Relaxed surfaces of Fe6SiB2 (P-62m)

Miller indices refer to the conventional cell with roughly a = 5.9 Å, c = 3.1 Å. A slab's termination, or an adsorbate's site, needn't be the most stable one. Unless it was free, the lattice is the bulk crystal's, which may come from another functional.

A (11-21) slab (10 B, 30 Fe and 5 Si atoms, net moment 70.4 μB), relaxed in r2SCAN with the first 15 atoms held:
45
Lattice="6.637 0 0 -1.2092 6.526 0 0 0 23.683" pbc="T T F"
Fe 2.133 2.565 10.132
Si 0.703 0.845 10.251
B 5.428 3.866 11.311
B 2.812 6.041 11.311
Fe 4.274 1.837 11.494
Fe 1.027 4.537 11.494
Fe 2.133 0.346 11.901
Fe -0.048 2.161 11.901
Fe 5.049 6.07 12.006
Fe 3.54 4.256 12.253
Si 2.109 2.536 12.372
B 5.428 1.206 13.432
B 0.197 5.557 13.432
Fe 5.68 3.527 13.615
Fe 2.433 6.228 13.615
B 2.701 0.544 7.417
B 0.042 2.755 7.417
Si 4.902 5.894 7.434
Fe 4.699 1.294 7.528
Fe 0.416 4.856 7.528
Fe 4.788 3.653 7.726
Fe 2.719 5.373 7.726
Fe 2.342 2.816 7.803
Fe 0.847 1.018 7.99
B 4.011 2.238 9.272
B 1.47 4.351 9.272
Fe 2.876 0.016 9.53
Fe -0.508 2.83 9.53
Fe 5.21 0.401 9.689
Fe -0.555 5.196 9.689
Fe 3.672 4.415 9.877
Fe 3.552 2.055 14.02
Fe 1.373 3.867 14.02
Fe 1.004 1.207 14.079
Fe 4.942 5.942 14.446
Si 3.534 4.249 14.541
B 2.788 0.734 15.517
B 0.214 2.875 15.517
Fe 5.204 1.315 15.568
Fe 0.345 5.356 15.568
Fe 2.371 2.851 15.991
Fe 5.022 3.651 16.203
Fe 2.675 5.603 16.203
Fe 0.881 1.059 16.47
Si 4.884 5.872 16.902

A (0001) slab (8 B, 24 Fe and 4 Si atoms, net moment 56.3 μB), relaxed in r2SCAN with the first 18 atoms held:
36
Lattice="5.8921 0 0 -2.9461 5.1027 0 0 0 24.8327" pbc="T T F"
Si 0 0 10.125
Fe 2.438 0 10.125
Fe -1.219 2.111 10.125
Fe 1.727 2.991 10.125
Fe 4.254 0 11.653
Fe 0.819 1.419 11.653
B 2.946 1.701 11.653
B 0 3.402 11.653
Fe -2.127 3.684 11.653
Si 0 0 13.18
Fe 2.438 0 13.18
Fe -1.219 2.111 13.18
Fe 1.727 2.991 13.18
Fe 4.254 0 14.708
Fe 0.819 1.419 14.708
B 2.946 1.701 14.708
B 0 3.402 14.708
Fe -2.127 3.684 14.708
Si 0 0 6.75
Fe 2.367 0 7.266
Fe -1.183 2.049 7.266
Fe 1.763 3.053 7.266
Fe 4.306 0 8.533
Fe 0.793 1.373 8.533
Fe -2.153 3.729 8.533
B 2.946 1.701 8.6
B 0 3.402 8.6
Fe 2.375 0 16.178
Fe -1.187 2.057 16.178
Fe 1.759 3.046 16.178
Si 0 0 16.292
B 2.946 1.701 17.401
B 0 3.402 17.401
Fe 4.121 0 17.734
Fe 0.886 1.534 17.734
Fe -2.06 3.569 17.734

A (20-21) slab (12 B, 36 Fe and 6 Si atoms, net moment 84 μB), relaxed in r2SCAN with the first 20 atoms held:
54
Lattice="5.8921 0 0 2.9461 7.9606 0 0 0 25.2482" pbc="T T F"
Fe 4.254 0 10.345
B 2.946 3.435 10.998
Fe 7.619 5.435 10.987
Fe 6.711 3.254 11.214
Fe 2.438 1.172 11.324
Si 5.892 1.172 11.324
Fe 3.765 7.051 11.434
Fe 4.673 4.871 11.662
B 5.892 6.87 11.651
Fe 4.254 2.345 12.303
Fe 7.619 7.78 12.945
B 2.946 5.78 12.956
Fe 6.711 5.599 13.173
Fe 2.438 3.517 13.283
Si 5.892 3.517 13.283
Fe 0.819 1.435 13.392
B 2.946 1.255 13.609
Fe 4.673 7.216 13.62
Fe 4.254 4.69 14.262
Fe 4.673 2.164 14.903
Si 2.841 4.435 7.077
Fe 2.087 0.718 7.276
Fe 3.9 6.503 7.293
B 5.896 6.721 7.345
Fe 3.766 2.457 7.583
Fe 5.385 4.371 7.649
Fe 4.49 0.224 7.923
B 5.779 2.182 7.921
Fe 7.251 5.656 8.341
Fe 1.626 3.175 8.872
B 2.934 1.206 9.146
Fe 0.823 0.937 9.22
Si 2.956 6.818 9.339
Fe 3.711 4.686 9.387
Fe 5.362 6.67 9.528
B 5.911 4.545 9.737
Fe 4.619 2.551 9.787
B 5.924 0.175 14.878
Fe 2.429 5.989 15.096
Fe 3.717 0.005 15.228
Si 5.896 5.848 15.271
Fe 6.722 3.76 15.411
B 2.969 3.522 15.468
Fe 1.801 1.558 15.589
Fe 4.328 7.068 16.314
Fe 4.509 4.514 16.703
B 5.721 2.547 16.763
Fe 5.347 0.329 16.95
Fe 3.731 2.267 17.094
Fe 2.155 4.056 17.324
B 2.953 5.996 17.268
Fe 6.844 6.115 17.329
Si 2.962 0.204 17.626
Fe 1.231 1.764 17.98

A (10-11) slab (16 B, 48 Fe and 8 Si atoms, net moment 112.3 μB), relaxed in r2SCAN:
72
Lattice="5.8921 0 0 0 11.8947 0 0 0 24.6247" pbc="T T F"
Fe 4.222 11.53 7.246
Fe 4.626 2.653 7.63
Fe 1.687 8.625 7.63
Fe 0.663 10.641 7.947
Si 0.168 0.894 7.974
Fe 3.686 4.686 8.02
Si 2.911 6.734 8.043
B 2.748 10.435 8.148
B 5.728 4.47 8.191
Fe 2.445 0.592 8.614
Fe 5.355 6.561 8.604
Fe 0.915 2.838 8.845
Fe 3.835 8.746 8.779
B 5.886 8.891 8.949
B 2.942 2.929 8.956
Fe 1.566 5.062 9.411
Fe 4.352 1.49 9.649
Fe 4.708 10.87 9.566
Fe 1.383 7.495 9.693
Fe 1.679 10.095 10.025
Fe 4.661 4.143 10.06
Fe 0.786 0.35 10.332
Fe 3.726 6.279 10.323
B 2.966 0.079 10.645
B 0 6.076 10.655
Si 0.082 2.379 10.925
Si 3.044 8.333 10.93
Fe 5.431 8.286 11.042
Fe 2.498 2.262 11.05
B 2.966 4.59 11.463
B 0.027 10.548 11.476
Fe 0.861 4.36 11.612
Fe 3.783 10.302 11.662
Fe 4.701 0.555 12.105
Fe 1.75 6.502 12.106
Fe 4.333 3.138 12.316
Fe 1.387 9.087 12.309
Fe 4.696 5.723 12.519
Fe 1.755 11.67 12.519
Fe 0.837 1.922 12.963
Fe 3.807 7.864 13.013
B 2.973 1.676 13.149
B 0.02 7.635 13.162
Fe 2.485 3.939 13.583
Fe 5.444 9.963 13.574
Si 0.098 3.892 13.694
Si 3.028 9.846 13.699
B 0.02 0.251 13.98
B 2.946 6.148 13.97
Fe 0.78 5.946 14.301
Fe 3.732 11.875 14.293
Fe 4.625 2.129 14.6
Fe 1.714 8.081 14.564
Fe 4.329 4.73 14.932
Fe 1.406 10.734 14.976
Fe 1.762 1.355 15.058
Fe 4.512 7.163 15.214
B 2.94 3.333 15.676
B 5.888 9.296 15.668
Fe 0.889 3.479 15.846
Fe 3.861 9.386 15.78
Fe 2.409 5.664 16.021
Fe 5.391 11.633 16.011
B 2.781 7.755 16.434
B 5.694 1.79 16.477
Si 5.857 5.491 16.582
Fe 0.74 7.539 16.604
Fe 3.609 1.584 16.678
Si 3.114 11.33 16.651
Fe 4.633 3.6 16.994
Fe 1.68 9.571 16.995
Fe 1.276 0.695 17.379
